Relaxed surfaces of Sr2PtSb2 (Cmc21)

Miller indices refer to the conventional cell with roughly a = 4.2 Å, b = 11.6 Å, c = 12.4 Å. A slab's termination, or an adsorbate's site, needn't be the most stable one. Unless it was free, the lattice is the bulk crystal's, which may come from another functional.

A (001) slab (2 Pt, 4 Sb and 4 Sr atoms), relaxed in r2SCAN with the first 4 atoms held:
10
Lattice="4.1501 0 0 2.075 5.8826 0 0 0 25.0728" pbc="T T F"
Sb 4.15 5.314 10.63
Sr 4.15 2.066 11.128
Sr 4.15 5.131 13.945
Sb 2.075 2.567 14.026
Sr 2.075 0.704 7.696
Sb 4.15 3.27 7.816
Pt 2.075 4.256 9.228
Pt 4.15 1.504 15.479
Sb 2.075 0.575 16.999
Sr 2.075 3.831 17.074

A (130) slab (8 Pt, 16 Sb and 16 Sr atoms), relaxed in r2SCAN with the first 18 atoms held:
40
Lattice="8.5649 0 0 0 12.4895 0 0 0 25.9204" pbc="T T F"
Sr 6.056 7.859 10.989
Sb 6.182 4.544 11.122
Pt 0.546 9.298 11.199
Sr 3.646 11.287 11.459
Sr 0.935 5.042 11.611
Pt 4.035 3.053 11.871
Sb 6.963 10.789 11.948
Sr 7.088 1.614 12.081
Sb 1.793 1.695 12.52
Sb 8.336 7.94 13.401
Sr 3.04 7.859 13.839
Sb 3.166 4.544 13.972
Pt 6.094 9.298 14.05
Sr 0.629 11.287 14.309
Sr 6.483 5.042 14.462
Pt 1.018 3.053 14.721
Sb 3.946 10.789 14.798
Sr 4.072 1.614 14.931
Sb 5.699 8.154 7.665
Sr 0.471 7.82 8.024
Sb 0.846 4.555 8.176
Sr 4.158 5.188 8.538
Pt 3.678 9.429 8.664
Sr 6.575 11.209 8.698
Sb 1.392 10.811 9.052
Sr 1.782 1.697 9.245
Pt 7.388 3.295 9.222
Sb 5.078 1.926 9.479
Sb 2.725 7.978 10.569
Sb 7.404 1.733 15.351
Sb 5.051 8.171 16.441
Sr 8.346 7.942 16.675
Pt 2.74 9.54 16.698
Sb 0.171 4.566 16.869
Sr 3.553 4.964 17.222
Pt 6.45 3.184 17.257
Sr 5.97 11.433 17.383
Sb 0.718 10.8 17.745
Sr 1.092 1.576 17.897
Sb 4.43 1.909 18.256

A (010) slab (12 Pt, 24 Sb and 24 Sr atoms), relaxed in r2SCAN with the first 30 atoms held:
60
Lattice="8.3002 0 0 0 12.4895 0 0 0 33.0478" pbc="T T F"
Sb 0 1.7 12.652
Sb 4.15 1.7 12.652
Sr 0 10.875 12.835
Sr 4.15 10.875 12.835
Pt 2.075 3.191 13.583
Pt 6.225 3.191 13.583
Sr 2.075 7.447 14.149
Sr 6.225 7.447 14.149
Sb 0 4.549 14.65
Sb 4.15 4.549 14.65
Sb 2.075 10.794 15.399
Sb 6.225 10.794 15.399
Sr 0 1.203 15.9
Sr 4.15 1.203 15.9
Pt 0 9.436 16.467
Pt 4.15 9.436 16.467
Sr 2.075 4.631 17.215
Sr 6.225 4.631 17.215
Sb 2.075 7.945 17.398
Sb 6.225 7.945 17.398
Sb 2.075 1.7 18.534
Sb 6.225 1.7 18.534
Sr 2.075 10.875 18.717
Sr 6.225 10.875 18.717
Pt 0 3.191 19.465
Pt 4.15 3.191 19.465
Sr 0 7.447 20.032
Sr 4.15 7.447 20.032
Sb 2.075 4.549 20.533
Sb 6.225 4.549 20.533
Sb 0.167 4.569 8.045
Sb 3.55 3.861 8.192
Sr 2.068 7.385 8.787
Sr 6.306 7.275 8.858
Pt 6.038 4.248 9.011
Sb 4.172 10.74 9.383
Sb 8.277 10.769 9.398
Sr 2.113 0.991 9.936
Sr 6.174 1.173 9.959
Pt 6.228 9.6 10.705
Pt 2.073 9.65 10.701
Sr 4.133 4.645 11.401
Sr 8.146 4.637 11.372
Sb 0.025 7.971 11.509
Sb 4.134 7.963 11.455
Sb 4.149 10.793 21.249
Sb 0.002 10.795 21.252
Sr 6.228 1.096 21.632
Sr 2.081 1.156 21.626
Pt 2.075 9.274 22.047
Pt 6.226 9.258 22.021
Sr 0.077 4.457 23.177
Sr 4.077 4.46 23.171
Sb 0.009 8.074 23.374
Sb 4.139 8.074 23.373
Pt 2.061 1.996 24.406
Sr 2.058 11.029 24.356
Sb 4.504 1.27 24.54
Sr 6.212 10.733 24.468
Sb 7.92 1.27 24.553

A (010) slab (12 Pt, 24 Sb and 24 Sr atoms), relaxed in r2SCAN with the first 30 atoms held:
60
Lattice="8.3002 0 0 0 12.4895 0 0 0 33.0478" pbc="T T F"
Sb 0 1.7 12.652
Sb 4.15 1.7 12.652
Sr 0 10.875 12.835
Sr 4.15 10.875 12.835
Pt 2.075 3.191 13.583
Pt 6.225 3.191 13.583
Sr 2.075 7.447 14.149
Sr 6.225 7.447 14.149
Sb 0 4.549 14.65
Sb 4.15 4.549 14.65
Sb 2.075 10.794 15.399
Sb 6.225 10.794 15.399
Sr 0 1.203 15.9
Sr 4.15 1.203 15.9
Pt 0 9.436 16.467
Pt 4.15 9.436 16.467
Sr 2.075 4.631 17.215
Sr 6.225 4.631 17.215
Sb 2.075 7.945 17.398
Sb 6.225 7.945 17.398
Sb 2.075 1.7 18.534
Sb 6.225 1.7 18.534
Sr 2.075 10.875 18.717
Sr 6.225 10.875 18.717
Pt 0 3.191 19.465
Pt 4.15 3.191 19.465
Sr 0 7.447 20.032
Sr 4.15 7.447 20.032
Sb 2.075 4.549 20.533
Sb 6.225 4.549 20.533
Sb 0.416 4.325 8.17
Sb 3.783 4.333 8.166
Sr 2.086 7.359 8.78
Sr 6.232 7.129 8.855
Pt 6.248 4.1 8.995
Sb 0.018 10.775 9.404
Sb 4.14 10.775 9.401
Sr 2.076 1.153 9.881
Sr 6.228 1.113 9.979
Pt 2.08 9.63 10.715
Pt 6.228 9.616 10.659
Sr 4.247 4.64 11.394
Sr 8.23 4.643 11.397
Sb 4.162 7.973 11.468
Sb 8.295 7.974 11.467
Sb 0.012 10.778 21.242
Sb 4.138 10.777 21.241
Sr 6.227 1.082 21.637
Sr 2.077 1.206 21.666
Pt 2.075 9.254 22.044
Pt 6.225 9.271 22.023
Sr 0.077 4.471 23.18
Sr 4.074 4.472 23.18
Sb 0.002 8.103 23.385
Sb 4.148 8.106 23.386
Sr 2.076 11.029 24.345
Sb 4.505 1.292 24.501
Sb 7.948 1.292 24.501
Pt 2.076 2.091 24.474
Sr 6.227 10.78 24.463

A (021) slab (6 Pt, 12 Sb and 12 Sr atoms), relaxed in r2SCAN with the first 13 atoms held:
30
Lattice="4.1501 0 0 2.075 13.8055 0 0 0 31.0939" pbc="T T F"
Sr 4.15 0.09 12.75
Sr 4.15 10.234 13.022
Sb 2.075 7.399 13.803
Sr 2.075 3.839 14.098
Sb 2.075 11.807 15.193
Pt 4.15 6.625 15.348
Pt 4.15 13.552 15.399
Sb 4.15 1.43 15.787
Sb 2.075 5.673 16.825
Sr 2.075 8.886 16.77
Sr 2.075 2.597 18.072
Sr 2.075 12.741 18.344
Sb 4.15 9.905 19.125
Sr 2.075 7.395 8.285
Sb 4.15 4.716 8.447
Sr 4.15 1.302 9.067
Sb 4.15 9.424 9.787
Pt 2.075 4.195 10.103
Pt 2.075 11.081 10.228
Sb 4.15 12.776 10.358
Sr 4.15 6.38 11.495
Sb 4.15 3.211 11.594
Sr 4.15 6.394 19.367
Sb 2.075 0.556 20.654
Pt 4.15 2.294 20.701
Pt 2.075 9.203 20.761
Sb 2.075 3.982 21.037
Sr 4.15 11.328 21.93
Sb 4.15 8.198 22.245
Sr 4.15 5.059 23.109
